Relaxed structures from a DFT study of these cases:
- the reaction Zr(CH3)* + F* + CH4(g) → Zr(CH3)2* + HF(g) at a top Zr atom (originally bonded to already come out onto the surface, 6.4 Å from its site, and has 6 F) on fluorinated monoclinic ZrO2(-111), with 18.0 F per nm²
- the reaction Zr(CH3)2* + 2 F* → Zr vacancy + ZrF2(CH3)2(g) at a top Zr atom (originally bonded to already come out onto the surface, 6.4 Å from its site, and has 6 F) on fluorinated monoclinic ZrO2(-111), with 18.0 F per nm²
- the reaction Zr* + 4 F* → Zr vacancy + ZrF4(g) at a top Zr atom (originally bonded to already come out onto the surface, 6.4 Å from its site, and has 6 F) on fluorinated monoclinic ZrO2(-111), with 18.0 F per nm²
- the reaction Zr* + 4 F* + 2 CH4(g) → Zr vacancy + ZrF2(CH3)2(g) + 2 HF(g) at a top Zr atom (originally bonded to already come out onto the surface, 6.4 Å from its site, and has 6 F) on fluorinated monoclinic ZrO2(-111), with 18.0 F per nm²
- a top Zr atom (originally bonded to already come out onto the surface, 6.4 Å from its site, and has 6 F) carrying 1 CH3 (the surface has 1 F fewer) on fluorinated monoclinic ZrO2(-111), with 18.0 F per nm²
- a top Zr atom (originally bonded to already come out onto the surface, 6.4 Å from its site, and has 6 F) carrying 2 CH3 (the surface has 2 F fewer) on fluorinated monoclinic ZrO2(-111), with 18.0 F per nm²

They can include metastable forms and reference structures, such as a clean host or a free molecule. Learned potentials proposed many of the starting structures, and made any amorphous part.

A slab (C2F46H6O48Zr36), relaxed in r2SCAN+rVV10 with the first 48 atoms held:
138
Lattice="11.9703 0 0 -4.9808 11.1149 0 0 0 30" pbc="T T F"
F 9.416 1.998 6.005
F 3.769 5.708 6.004
F -1.879 9.416 6
F 6.556 1.361 6.582
F 0.907 5.067 6.582
F 7.224 8.771 6.582
F 2.499 2.951 6.812
F 8.819 6.657 6.812
F 3.168 10.36 6.813
F -0.054 2.424 6.918
F 6.268 6.127 6.92
F 0.618 9.832 6.919
F 1.662 0.015 7.116
F 7.983 3.722 7.116
F 2.332 7.427 7.116
F 10.669 0.321 7.457
F 5.018 4.027 7.457
F -0.633 7.733 7.457
Zr 9.733 2.516 7.792
Zr 4.082 6.221 7.793
Zr -1.568 9.925 7.79
O 4.276 0.652 7.855
O -1.375 4.358 7.854
O 4.945 8.062 7.856
Zr 6.382 0.217 8.083
Zr 0.73 3.923 8.081
Zr 7.05 7.628 8.082
Zr 3.832 2.529 8.253
Zr -1.818 6.235 8.253
Zr 4.502 9.94 8.254
F 8.421 0.907 8.529
F 2.77 4.612 8.528
F -2.88 8.319 8.529
Zr 0.496 0.382 8.725
Zr 6.815 4.087 8.724
Zr 1.165 7.793 8.724
F 1.828 2.098 8.913
F 8.149 5.802 8.914
F 2.499 9.507 8.915
O 5.924 2.207 8.965
O 0.273 5.912 8.964
O 6.593 9.617 8.966
O -0.662 2.122 9.224
O 5.658 5.827 9.225
O 0.008 9.533 9.225
O 8.57 3.279 9.473
O 2.92 6.984 9.473
O -2.73 10.69 9.473
O 3.841 2.956 10.216
O -1.805 6.651 10.202
O 4.532 10.405 10.188
O 1.011 3.929 10.547
O 7.34 7.637 10.538
O 6.666 0.254 10.557
O 0.231 0.309 10.818
O 6.554 4.008 10.825
O 0.887 7.697 10.844
Zr 6.204 9.423 11.116
Zr 5.545 2.051 11.172
Zr -0.086 5.728 11.16
O 4.907 7.86 11.214
O 4.253 0.463 11.293
Zr -0.262 2.355 11.298
O -1.401 4.153 11.321
Zr 6.029 6.078 11.351
Zr 0.393 9.773 11.364
Zr 8.616 3.551 11.492
Zr 2.957 7.248 11.54
Zr -2.675 11.002 11.509
O 9.759 1.743 11.623
O 4.088 5.436 11.609
O -1.58 9.156 11.601
Zr 8.432 0.157 11.761
Zr 2.807 3.846 11.84
Zr -2.848 7.555 11.762
O 2.449 9.314 12.034
O 1.763 1.894 12.117
O 8.075 5.584 12.102
O -3.969 9.406 12.32
O 7.36 2.019 12.379
O 1.681 5.664 12.376
O 4.523 2.91 12.726
O -1.184 6.612 12.684
O 5.139 10.217 12.67
F -0.152 2.808 13.364
O 6.071 6.542 13.424
O 0.465 10.098 13.424
O 3.34 7.506 13.619
O 2.694 0.013 13.665
F 8.917 3.801 13.66
O 8.089 0.016 13.873
O -3.268 7.489 13.919
O 0.168 0.196 14.037
O 2.432 3.708 13.977
F 0.802 7.568 14.082
Zr 7.675 5.539 14.209
Zr 2.214 9.23 14.176
Zr 1.446 1.751 14.291
O 6.552 3.844 14.433
Zr -3.54 9.557 14.402
F -0.008 5.217 14.536
F 5.634 1.37 14.615
Zr 5.245 10.943 14.599
Zr 7.735 2.067 14.67
Zr 2 5.726 14.703
Zr -1.236 6.992 14.72
O 9.762 1.718 14.807
Zr 4.544 3.439 14.797
O 4.106 5.386 15.023
F 6.463 8.942 14.954
O -1.602 8.995 15.028
Zr 4.881 7.228 15.173
Zr -0.671 10.802 15.152
F 3.281 1.743 15.364
F 4.064 9.328 15.353
F 9.391 5.635 15.47
F 6.755 6.341 15.835
F 1.118 9.774 15.797
F 0.361 2.243 15.931
F 2.606 7.385 15.858
F -3.184 10.804 15.971
F 7.588 0.982 16.268
F 8.533 3.312 16.279
F 1.857 4.798 16.355
F -0.232 7.004 16.368
F 10.802 0.169 16.553
F 5.09 3.119 16.599
Zr 10.27 2.317 16.881
F 4.964 7.561 17.034
F -0.635 11.108 17.009
H -0.371 4.83 17.221
C -0.795 4.048 17.848
H 0.004 3.697 18.514
H -1.584 4.485 18.475
H 8.921 0.553 18.569
C 9.551 1.428 18.742
H 8.976 2.176 19.299
H 10.406 1.125 19.357

A slab (C2F46H6O48Zr36), relaxed in r2SCAN+rVV10 with the first 48 atoms held:
138
Lattice="11.9703 0 0 -4.9808 11.1149 0 0 0 30" pbc="T T F"
F 9.416 1.998 6.005
F 3.769 5.708 6.004
F -1.879 9.416 6
F 6.556 1.361 6.582
F 0.907 5.067 6.582
F 7.224 8.771 6.582
F 2.499 2.951 6.812
F 8.819 6.657 6.812
F 3.168 10.36 6.813
F -0.054 2.424 6.918
F 6.268 6.127 6.92
F 0.618 9.832 6.919
F 1.662 0.015 7.116
F 7.983 3.722 7.116
F 2.332 7.427 7.116
F 10.669 0.321 7.457
F 5.018 4.027 7.457
F -0.633 7.733 7.457
Zr 9.733 2.516 7.792
Zr 4.082 6.221 7.793
Zr -1.568 9.925 7.79
O 4.276 0.652 7.855
O -1.375 4.358 7.854
O 4.945 8.062 7.856
Zr 6.382 0.217 8.083
Zr 0.73 3.923 8.081
Zr 7.05 7.628 8.082
Zr 3.832 2.529 8.253
Zr -1.818 6.235 8.253
Zr 4.502 9.94 8.254
F 8.421 0.907 8.529
F 2.77 4.612 8.528
F -2.88 8.319 8.529
Zr 0.496 0.382 8.725
Zr 6.815 4.087 8.724
Zr 1.165 7.793 8.724
F 1.828 2.098 8.913
F 8.149 5.802 8.914
F 2.499 9.507 8.915
O 5.924 2.207 8.965
O 0.273 5.912 8.964
O 6.593 9.617 8.966
O -0.662 2.122 9.224
O 5.658 5.827 9.225
O 0.008 9.533 9.225
O 8.57 3.279 9.473
O 2.92 6.984 9.473
O -2.73 10.69 9.473
O 3.841 2.957 10.216
O -1.805 6.65 10.201
O 4.532 10.405 10.189
O 1.011 3.929 10.547
O 7.339 7.637 10.538
O 6.667 0.254 10.557
O 0.231 0.309 10.818
O 6.554 4.008 10.825
O 0.887 7.697 10.845
Zr 6.204 9.423 11.115
Zr 5.545 2.052 11.172
Zr -0.086 5.728 11.16
O 4.907 7.86 11.215
O 4.253 0.463 11.292
Zr -0.262 2.355 11.298
O -1.401 4.152 11.321
Zr 6.028 6.078 11.351
Zr 0.393 9.773 11.364
Zr 8.616 3.551 11.492
Zr 2.956 7.248 11.54
Zr -2.674 11.002 11.509
O 9.759 1.742 11.623
O 4.088 5.436 11.61
O -1.58 9.155 11.601
Zr 8.431 0.157 11.762
Zr 2.807 3.846 11.84
Zr -2.847 7.554 11.761
O 2.448 9.314 12.035
O 1.763 1.895 12.118
O 8.075 5.584 12.103
O -3.969 9.405 12.321
O 7.36 2.018 12.38
O 1.681 5.664 12.376
O 4.524 2.911 12.726
O -1.185 6.611 12.683
O 5.14 10.218 12.671
F -0.152 2.806 13.365
O 6.069 6.541 13.424
O 0.464 10.099 13.425
O 3.339 7.505 13.619
O 2.695 0.013 13.66
F 8.916 3.8 13.66
O 8.089 0.016 13.874
O -3.267 7.489 13.918
O 0.169 0.194 14.041
O 2.432 3.71 13.977
F 0.801 7.568 14.082
Zr 7.675 5.539 14.209
Zr 2.212 9.23 14.177
Zr 1.447 1.75 14.291
O 6.552 3.844 14.437
Zr -3.538 9.556 14.4
F -0.008 5.217 14.535
F 5.636 1.37 14.618
Zr 5.245 10.942 14.6
Zr 7.735 2.066 14.671
Zr 2 5.727 14.703
Zr -1.236 6.991 14.72
O 9.763 1.718 14.807
Zr 4.544 3.44 14.797
O 4.105 5.387 15.024
F 6.466 8.942 14.957
O -1.602 8.994 15.03
Zr 4.881 7.229 15.173
Zr -0.674 10.803 15.155
F 3.283 1.744 15.361
F 4.065 9.327 15.353
F 9.391 5.634 15.47
F 6.755 6.342 15.835
F 1.115 9.774 15.798
F 0.361 2.242 15.931
F 2.603 7.389 15.857
F -3.164 10.813 15.965
F 7.591 0.981 16.269
F 8.536 3.312 16.28
F 1.854 4.801 16.356
F -0.234 7 16.369
F 10.803 0.168 16.553
F 5.08 3.122 16.603
Zr 10.271 2.314 16.883
F 4.355 0.007 17.009
F 4.963 7.56 17.035
H -0.377 4.83 17.234
C -0.789 4.039 17.857
H 0.018 3.686 18.512
H -1.575 4.463 18.497
H 8.9 0.56 18.559
C 9.544 1.423 18.741
H 8.979 2.175 19.304
H 10.393 1.1 19.355

A slab (C2F46H6O48Zr36), relaxed in r2SCAN+rVV10 with the first 48 atoms held:
138
Lattice="11.9703 0 0 -4.9808 11.1149 0 0 0 30" pbc="T T F"
F 9.416 1.998 6.005
F 3.769 5.708 6.004
F -1.879 9.416 6
F 6.556 1.361 6.582
F 0.907 5.067 6.582
F 7.224 8.771 6.582
F 2.499 2.951 6.812
F 8.819 6.657 6.812
F 3.168 10.36 6.813
F -0.054 2.424 6.918
F 6.268 6.127 6.92
F 0.618 9.832 6.919
F 1.662 0.015 7.116
F 7.983 3.722 7.116
F 2.332 7.427 7.116
F 10.669 0.321 7.457
F 5.018 4.027 7.457
F -0.633 7.733 7.457
Zr 9.733 2.516 7.792
Zr 4.082 6.221 7.793
Zr -1.568 9.925 7.79
O 4.276 0.652 7.855
O -1.375 4.358 7.854
O 4.945 8.062 7.856
Zr 6.382 0.217 8.083
Zr 0.73 3.923 8.081
Zr 7.05 7.628 8.082
Zr 3.832 2.529 8.253
Zr -1.818 6.235 8.253
Zr 4.502 9.94 8.254
F 8.421 0.907 8.529
F 2.77 4.612 8.528
F -2.88 8.319 8.529
Zr 0.496 0.382 8.725
Zr 6.815 4.087 8.724
Zr 1.165 7.793 8.724
F 1.828 2.098 8.913
F 8.149 5.802 8.914
F 2.499 9.507 8.915
O 5.924 2.207 8.965
O 0.273 5.912 8.964
O 6.593 9.617 8.966
O -0.662 2.122 9.224
O 5.658 5.827 9.225
O 0.008 9.533 9.225
O 8.57 3.279 9.473
O 2.92 6.984 9.473
O -2.73 10.69 9.473
O 3.848 2.974 10.203
O -1.812 6.659 10.209
O 4.532 10.397 10.191
O 6.673 0.244 10.541
O 1.014 3.944 10.54
O 7.339 7.629 10.574
O 0.234 0.304 10.831
O 6.55 4.007 10.824
O 0.901 7.711 10.835
Zr -0.124 5.743 11.148
O 4.244 0.464 11.249
Zr 5.554 2.028 11.157
Zr 6.224 9.445 11.164
Zr -0.262 2.361 11.291
O -1.402 4.15 11.296
O 4.919 7.866 11.282
Zr 0.392 9.787 11.346
Zr 6.049 6.066 11.365
Zr 8.608 3.548 11.488
Zr 2.977 7.276 11.5
Zr -2.683 10.964 11.545
O 9.768 1.757 11.623
O 4.072 5.449 11.625
O -1.566 9.141 11.592
Zr 8.462 0.169 11.769
Zr 2.806 3.832 11.791
Zr -2.846 7.559 11.819
O 2.47 9.315 12.046
O 1.746 1.914 12.11
O 8.097 5.567 12.11
O 7.368 2.002 12.353
O 1.674 5.701 12.357
O -3.963 9.382 12.372
O 4.483 2.897 12.685
O -1.154 6.57 12.715
O 5.137 10.294 12.674
F -0.163 2.817 13.366
O 6.07 6.414 13.435
O 0.478 10.179 13.383
O 2.711 0.091 13.62
F 8.999 3.777 13.646
O 3.269 7.457 13.689
O 8.093 0.045 13.921
O 2.418 3.763 13.978
O -3.23 7.407 13.958
O 0.165 0.201 14.146
F 0.762 7.63 14.068
Zr 2.168 9.302 14.149
Zr 7.726 5.497 14.225
Zr 1.486 1.715 14.256
O 6.566 3.817 14.262
Zr 2.098 5.799 14.446
F 5.617 1.393 14.523
F 6.269 8.813 14.528
Zr -3.619 9.526 14.632
Zr 7.723 2.056 14.706
Zr 4.595 3.471 14.717
Zr 5.228 10.943 14.705
F 0.142 5.295 14.835
Zr -1.223 7.108 14.769
O -1.565 9.082 14.887
O 9.765 1.74 14.997
O 4.059 5.385 15.066
Zr -0.705 10.895 15.139
Zr 4.942 7.224 15.157
F 3.33 1.873 15.34
F 3.956 9.234 15.359
F -2.365 5.482 15.478
F 0.378 2.507 15.848
F 6.745 6.241 15.839
F 1.075 9.781 15.769
F -2.973 11.092 15.9
F 2.29 7.034 15.991
F 8.345 3.571 16.117
F 7.386 1.081 16.306
F -3.856 8.611 16.292
Zr 10.451 3.357 16.382
F 5.233 3.173 16.5
F -0.538 7.212 16.542
F 5.914 10.607 16.467
F 4.418 0.118 16.984
F 4.867 7.432 17.02
H 0.481 5.161 17.413
C -0.31 4.526 17.82
H 9.103 1.448 17.868
C 9.913 2.145 18.092
H -1.006 5.202 18.34
H 10.808 1.584 18.383
H 0.135 3.877 18.58
H 9.617 2.784 18.929
